Relaxed structures: P-4m2 InGaAs2(100) [zincblende (110)] on P63/mmc InGaO3(11-20)

3 cells of InGaAs2(100) on 1 of InGaO3(11-20), with [001] along [1-100]; the film is strained by −2.9% and −3.0% in the plane and +2.2% along its normal. The learned potential PET-MAD placed the film on the substrate, for up to three pairs of terminations. DFT then relaxed up to 6 Å on each side of the interface, with the rest of the substrate held and the rest of the film rigid, and the same atoms of each slab alone.

The strained slab of P-4m2 InGaAs2(100) [zincblende (110)] alone (36 As, 18 Ga and 18 In atoms), relaxed in r2SCAN+rVV10:
72
Lattice="5.753 0 0 0 12.0271 0 0 0 38.4" pbc="T T F"
As 0.183 0.424 7.319
As 0.183 4.433 7.319
As 0.183 8.442 7.319
In 1.623 2.429 7.966
In 1.623 6.438 7.966
In 1.623 10.447 7.966
Ga 4.938 0.426 9.58
Ga 4.938 4.435 9.58
Ga 4.938 8.444 9.58
As 3.557 2.43 9.651
As 3.557 6.439 9.651
As 3.558 10.448 9.651
As 0.422 0.428 11.743
As 0.422 4.437 11.743
As 0.422 8.446 11.743
In 2.04 2.432 11.773
In 2.04 6.441 11.773
In 2.04 10.45 11.773
Ga 4.918 0.432 13.862
As 3.554 2.437 13.862
Ga 4.918 4.441 13.862
As 3.554 6.446 13.862
Ga 4.918 8.45 13.862
As 3.554 10.455 13.862
As 0.446 0.413 15.972
In 2.051 2.417 15.971
As 0.446 4.422 15.972
In 2.051 6.426 15.971
As 0.446 8.431 15.972
In 2.051 10.434 15.971
Ga 4.918 0.432 18.081
As 3.554 2.437 18.081
Ga 4.918 4.441 18.081
As 3.554 6.446 18.081
Ga 4.918 8.45 18.081
As 3.554 10.455 18.081
As 0.446 0.413 20.191
In 2.051 2.417 20.19
As 0.446 4.422 20.191
In 2.051 6.426 20.19
As 0.446 8.431 20.191
In 2.051 10.434 20.19
Ga 4.918 0.432 22.3
As 3.554 2.437 22.299
Ga 4.918 4.441 22.3
As 3.554 6.446 22.299
Ga 4.918 8.45 22.3
As 3.554 10.455 22.299
As 0.446 0.413 24.409
In 2.051 2.417 24.409
As 0.446 4.422 24.409
In 2.051 6.426 24.409
As 0.446 8.431 24.409
In 2.051 10.434 24.409
Ga 4.894 0.416 26.477
Ga 4.894 4.426 26.477
Ga 4.894 8.435 26.477
As 3.517 2.422 26.558
As 3.517 6.431 26.558
As 3.517 10.44 26.558
As 0.459 0.413 28.55
As 0.459 4.422 28.55
As 0.459 8.431 28.55
In 2.087 2.418 28.785
In 2.087 6.427 28.785
In 2.087 10.436 28.785
Ga 4.518 0.412 30.273
Ga 4.518 4.421 30.273
Ga 4.518 8.43 30.273
As 3.419 2.416 31.081
As 3.419 6.425 31.081
As 3.419 10.434 31.081

The interface (36 As, 40 Ga, 40 In and 66 O atoms), relaxed in r2SCAN+rVV10:
182
Lattice="5.753 0 0 0 12.0271 0 0 0 56" pbc="T T F"
O 4.141 1.071 6.841
O 3.847 4.84 6.793
O 1.613 7.084 6.841
O 1.907 10.853 6.796
O 0.245 3.335 6.899
O 5.511 9.346 6.898
In 0.028 5.654 6.997
In 5.726 11.667 6.997
Ga 4.187 2.96 7.074
Ga 1.568 8.974 7.073
In 2.872 0.064 8.417
O 0.965 1.006 8.437
In 2.881 6.08 8.416
O 4.788 7.021 8.437
O 2.98 2.9 8.542
Ga 1.085 2.981 8.529
O 2.774 8.911 8.542
Ga 4.669 8.995 8.527
O 1.109 4.961 8.702
O 4.646 10.973 8.701
In 5.741 0.053 10.208
O 3.823 1.057 10.212
O 0.05 2.939 10.162
Ga 3.882 3.018 10.223
O 3.876 4.973 10.158
In 0.012 6.068 10.207
O 1.93 7.071 10.212
Ga 1.872 9.032 10.223
O 5.703 8.95 10.162
O 1.877 10.986 10.158
In 2.877 0 11.845
O 0.959 1.052 11.845
Ga 0.959 3.007 11.845
O 2.877 3.007 11.845
O 0.959 4.962 11.845
In 2.877 6.014 11.845
O 4.794 7.065 11.845
O 2.877 9.02 11.845
Ga 4.794 9.02 11.845
O 4.794 10.976 11.845
In 0 0 13.506
O 3.835 1.052 13.506
O 0 3.007 13.506
Ga 3.835 3.007 13.506
O 3.835 4.962 13.506
In 0 6.014 13.506
O 1.918 7.065 13.506
O 0 9.02 13.506
Ga 1.918 9.02 13.506
O 1.918 10.976 13.506
In 2.877 0 15.166
O 0.959 1.052 15.166
Ga 0.959 3.007 15.166
O 2.877 3.007 15.166
O 0.959 4.962 15.166
In 2.877 6.014 15.166
O 4.794 7.065 15.166
O 2.877 9.02 15.166
Ga 4.794 9.02 15.166
O 4.794 10.976 15.166
In 0 0 16.827
O 3.835 1.052 16.827
O 0 3.007 16.827
Ga 3.835 3.007 16.827
O 3.835 4.962 16.827
In 0 6.014 16.827
O 1.918 7.065 16.827
O 0 9.02 16.827
Ga 1.918 9.02 16.827
O 1.918 10.976 16.827
In 2.877 0 18.488
O 0.959 1.052 18.488
Ga 0.959 3.007 18.488
O 2.877 3.007 18.488
O 0.959 4.962 18.488
In 2.877 6.014 18.488
O 4.794 7.065 18.488
O 2.877 9.02 18.488
Ga 4.794 9.02 18.488
O 4.794 10.976 18.488
O 0.002 3.009 20.12
Ga 3.854 2.955 20.071
O 3.876 4.932 20.055
O 0.019 9.047 20.121
Ga 1.95 9.005 20.149
O 3.862 1.005 20.237
In 5.718 6.058 20.159
O 1.903 7.049 20.179
O 1.931 10.976 20.173
In 0.022 11.985 20.189
O 2.778 3.22 21.606
Ga 0.924 3.05 21.747
In 2.79 5.752 21.743
O 4.496 7.009 21.73
O 3.048 9.2 21.699
O 1.069 1.02 21.787
Ga 4.941 9.003 21.818
O 0.807 5.095 21.934
In 2.884 11.881 21.967
O 4.946 11.026 22.079
O 0.564 8.292 22.88
O 5.654 2.869 23.238
Ga 3.836 3.096 23.185
Ga 2.213 8.962 23.365
In 5.569 0.615 23.472
O 3.535 1.292 23.501
O 3.626 4.889 23.54
In 5.351 6.257 23.507
O 2.4 10.753 23.866
O 3.16 7.699 24.323
As 0.861 5.444 25.656
As 0.396 9.161 25.717
Ga 2.017 10.945 25.73
As 0.855 1.056 25.778
Ga 2.208 7.506 25.917
Ga 1.79 3.256 26.028
In 4.933 1.161 27.805
In 5.015 5.303 27.753
As 3.387 11.154 27.833
As 3.399 3.262 27.86
As 3.444 7.305 27.996
In 5.122 9.261 28.026
As 0.721 1.234 29.937
As 0.715 5.216 29.941
Ga 2.108 3.233 30.005
Ga 2.119 7.193 30.026
Ga 2.15 11.286 29.967
As 0.848 9.251 30.095
In 5.009 1.221 32.103
As 3.405 3.226 32.103
In 5.009 5.23 32.103
As 3.405 7.235 32.103
In 5.009 9.239 32.103
As 3.405 11.244 32.103
As 0.759 1.241 34.212
Ga 2.123 3.245 34.212
As 0.759 5.25 34.212
Ga 2.123 7.254 34.212
As 0.759 9.259 34.212
Ga 2.123 11.263 34.212
In 5.009 1.221 36.321
As 3.405 3.226 36.322
In 5.009 5.23 36.321
As 3.405 7.235 36.322
In 5.009 9.239 36.321
As 3.405 11.244 36.322
As 0.759 1.241 38.431
Ga 2.123 3.245 38.431
As 0.759 5.25 38.431
Ga 2.123 7.254 38.431
As 0.759 9.259 38.431
Ga 2.123 11.263 38.431
In 5.009 1.221 40.54
As 3.405 3.226 40.541
In 5.009 5.23 40.54
As 3.405 7.235 40.541
In 5.009 9.239 40.54
As 3.405 11.244 40.541
As 0.759 1.241 42.65
Ga 2.123 3.245 42.65
As 0.759 5.25 42.65
Ga 2.123 7.254 42.65
As 0.759 9.259 42.65
Ga 2.123 11.263 42.65
In 5.003 1.236 44.739
In 5.003 5.245 44.739
In 5.003 9.254 44.739
As 3.384 3.242 44.769
As 3.384 7.251 44.769
As 3.384 11.26 44.769
As 0.764 1.234 46.863
Ga 2.145 3.239 46.932
As 0.764 5.243 46.863
Ga 2.145 7.248 46.932
As 0.764 9.252 46.863
Ga 2.145 11.257 46.932
In 4.585 1.232 48.548
In 4.585 5.241 48.548
In 4.585 9.25 48.548
As 3.142 3.236 49.194
As 3.142 7.245 49.194
As 3.142 11.254 49.194

The strained slab of P-4m2 InGaAs2(100) [zincblende (110)] alone (36 As, 18 Ga and 18 In atoms), relaxed in r2SCAN+rVV10:
72
Lattice="5.753 0 0 0 12.0271 0 0 0 38.4" pbc="T T F"
As 0.601 1.235 7.32
As 0.6 5.244 7.32
As 0.6 9.253 7.32
Ga 1.696 3.24 8.137
Ga 1.696 7.248 8.138
Ga 1.696 11.257 8.138
In 5.02 1.235 9.613
In 5.02 5.244 9.612
In 5.02 9.253 9.613
As 3.399 3.24 9.854
As 3.399 7.249 9.854
As 3.399 11.258 9.854
As 0.7 1.237 11.833
As 0.699 5.246 11.832
As 0.699 9.255 11.833
Ga 2.077 3.242 11.928
Ga 2.077 7.251 11.928
Ga 2.077 11.26 11.928
In 4.983 1.232 13.991
As 3.379 3.237 13.992
In 4.983 5.24 13.991
As 3.379 7.246 13.992
In 4.983 9.25 13.991
As 3.379 11.255 13.992
As 0.734 1.252 16.101
Ga 2.098 3.256 16.101
As 0.734 5.261 16.101
Ga 2.098 7.265 16.101
As 0.734 9.27 16.101
Ga 2.098 11.274 16.101
In 4.983 1.232 18.21
As 3.379 3.237 18.21
In 4.983 5.24 18.21
As 3.379 7.246 18.21
In 4.983 9.25 18.21
As 3.379 11.255 18.21
As 0.734 1.252 20.319
Ga 2.098 3.256 20.32
As 0.734 5.261 20.319
Ga 2.098 7.265 20.32
As 0.734 9.27 20.319
Ga 2.098 11.274 20.32
In 4.983 1.232 22.429
As 3.379 3.237 22.429
In 4.983 5.24 22.429
As 3.379 7.246 22.429
In 4.983 9.25 22.429
As 3.379 11.255 22.429
As 0.734 1.252 24.538
Ga 2.098 3.256 24.539
As 0.734 5.261 24.538
Ga 2.098 7.265 24.539
As 0.734 9.27 24.538
Ga 2.098 11.274 24.539
In 4.978 1.247 26.628
In 4.978 5.256 26.628
In 4.978 9.265 26.628
As 3.358 3.253 26.657
As 3.358 7.262 26.657
As 3.358 11.271 26.657
As 0.738 1.245 28.752
Ga 2.12 3.249 28.821
As 0.738 5.254 28.752
Ga 2.12 7.258 28.821
As 0.738 9.263 28.752
Ga 2.12 11.267 28.821
In 4.56 1.243 30.436
In 4.56 5.252 30.436
In 4.56 9.261 30.436
As 3.117 3.247 31.082
As 3.117 7.255 31.082
As 3.117 11.265 31.082
